Relaxed crystal structures

HoTe3 (Cmcm), relaxed in vdW-DF3-opt2:
{"group": "Cmcm", "cell": {"a": 4.303, "b": 25.396, "c": 4.304}, "sites": [["Ho", "4c", 0, 0.1698, 0.25], ["Te", "4c", 0, 0.2941, 0.25], ["Te", "4c", 0, 0.5725, 0.25], ["Te", "4c", 0, 0.9277, 0.25]]}

HoAuPb (F-43m), relaxed in vdW-DF3-opt2:
{"group": "F-43m", "cell": {"a": 6.755}, "sites": [["Ho", "4a", 0, 0, 0], ["Pb", "4b", 0.5, 0.5, 0.5], ["Au", "4c", 0.25, 0.25, 0.25]]}

HoAu4 (I4/m), relaxed in vdW-DF3-opt2:
{"group": "I4/m", "cell": {"a": 6.695, "c": 4.196}, "sites": [["Ho", "2a", 0, 0, 0], ["Au", "8h", 0.1995, 0.4016, 0]]}

HoAu7 (Fm-3m), relaxed in vdW-DF3-opt2:
{"group": "Fm-3m", "cell": {"a": 8.387}, "sites": [["Ho", "4a", 0, 0, 0], ["Au", "4b", 0.5, 0.5, 0.5], ["Au", "24d", 0, 0.25, 0.25]]}

HoAu6 (R-3), relaxed in vdW-DF3-opt2:
{"group": "R-3", "cell": {"a": 7.868, "c": 7.223}, "sites": [["Ho", "3a", 0, 0, 0], ["Au", "18f", 0.4288, 0.1418, -0.003]]}

HoAu4Zn2 (I4/mmm), relaxed in vdW-DF3-opt2:
{"group": "I4/mmm", "cell": {"a": 6.896, "c": 5.283}, "sites": [["Ho", "2a", 0, 0, 0], ["Zn", "4d", 0, 0.5, 0.25], ["Au", "8h", 0.2985, 0.2985, 0]]}

HoMg2Au4 (I4/mmm), relaxed in vdW-DF3-opt2:
{"group": "I4/mmm", "cell": {"a": 6.946, "c": 5.531}, "sites": [["Ho", "2a", 0, 0, 0], ["Mg", "4d", 0, 0.5, 0.25], ["Au", "8h", 0.2977, 0.2977, 0]]}

HoPd4Au3 (I4/mmm), relaxed in vdW-DF3-opt2:
{"group": "I4/mmm", "cell": {"a": 5.918, "c": 7.667}, "sites": [["Ho", "2a", 0, 0, 0], ["Au", "2b", 0, 0, 0.5], ["Au", "4c", 0, 0.5, 0], ["Pd", "8f", 0.25, 0.25, 0.25]]}

HoMg3Au4 (Im-3m), relaxed in vdW-DF3-opt2:
{"group": "Im-3m", "cell": {"a": 6.731}, "sites": [["Ho", "2a", 0, 0, 0], ["Mg", "6b", 0, 0.5, 0.5], ["Au", "8c", 0.25, 0.25, 0.25]]}

HoPd4Au2Pb (I4/mmm), relaxed in vdW-DF3-opt2:
{"group": "I4/mmm", "cell": {"a": 5.984, "c": 7.878}, "sites": [["Ho", "2a", 0, 0, 0], ["Pb", "2b", 0, 0, 0.5], ["Au", "4c", 0, 0.5, 0], ["Pd", "8f", 0.25, 0.25, 0.25]]}

HoPd4Au2Tl (I4/mmm), relaxed in vdW-DF3-opt2:
{"group": "I4/mmm", "cell": {"a": 5.952, "c": 7.828}, "sites": [["Ho", "2a", 0, 0, 0], ["Tl", "2b", 0, 0, 0.5], ["Au", "4c", 0, 0.5, 0], ["Pd", "8f", 0.25, 0.25, 0.25]]}

HoPd4Au2Hg (I4/mmm), relaxed in vdW-DF3-opt2:
{"group": "I4/mmm", "cell": {"a": 5.939, "c": 7.765}, "sites": [["Ho", "2a", 0, 0, 0], ["Hg", "2b", 0, 0, 0.5], ["Au", "4c", 0, 0.5, 0], ["Pd", "8f", 0.25, 0.25, 0.25]]}

HoPd3Au3Hg (R-3m), relaxed in vdW-DF3-opt2:
{"group": "R-3m", "cell": {"a": 5.829, "c": 14.271}, "sites": [["Ho", "3a", 0, 0, 0], ["Hg", "3b", 0, 0, 0.5], ["Pd", "9e", 0.5, 0, 0], ["Au", "9d", 0.5, 0, 0.5]]}

HoPt4Au2Tl (I4/mmm), relaxed in vdW-DF3-opt2:
{"group": "I4/mmm", "cell": {"a": 5.933, "c": 7.957}, "sites": [["Ho", "2a", 0, 0, 0], ["Tl", "2b", 0, 0, 0.5], ["Au", "4c", 0, 0.5, 0], ["Pt", "8f", 0.25, 0.25, 0.25]]}

HoPt4Au2Hg (I4/mmm), relaxed in vdW-DF3-opt2:
{"group": "I4/mmm", "cell": {"a": 5.893, "c": 7.96}, "sites": [["Ho", "2a", 0, 0, 0], ["Hg", "2b", 0, 0, 0.5], ["Au", "4c", 0, 0.5, 0], ["Pt", "8f", 0.25, 0.25, 0.25]]}

HoPd4Au3 (Pmmm), relaxed in vdW-DF3-opt2:
{"group": "Pmmm", "cell": {"a": 3.916, "b": 4.121, "c": 8.324}, "sites": [["Ho", "1a", 0, 0, 0], ["Pd", "1f", 0.5, 0.5, 0], ["Pd", "1h", 0.5, 0.5, 0.5], ["Pd", "2s", 0.5, 0, 0.2518], ["Au", "2r", 0, 0.5, 0.254], ["Au", "1c", 0, 0, 0.5]]}
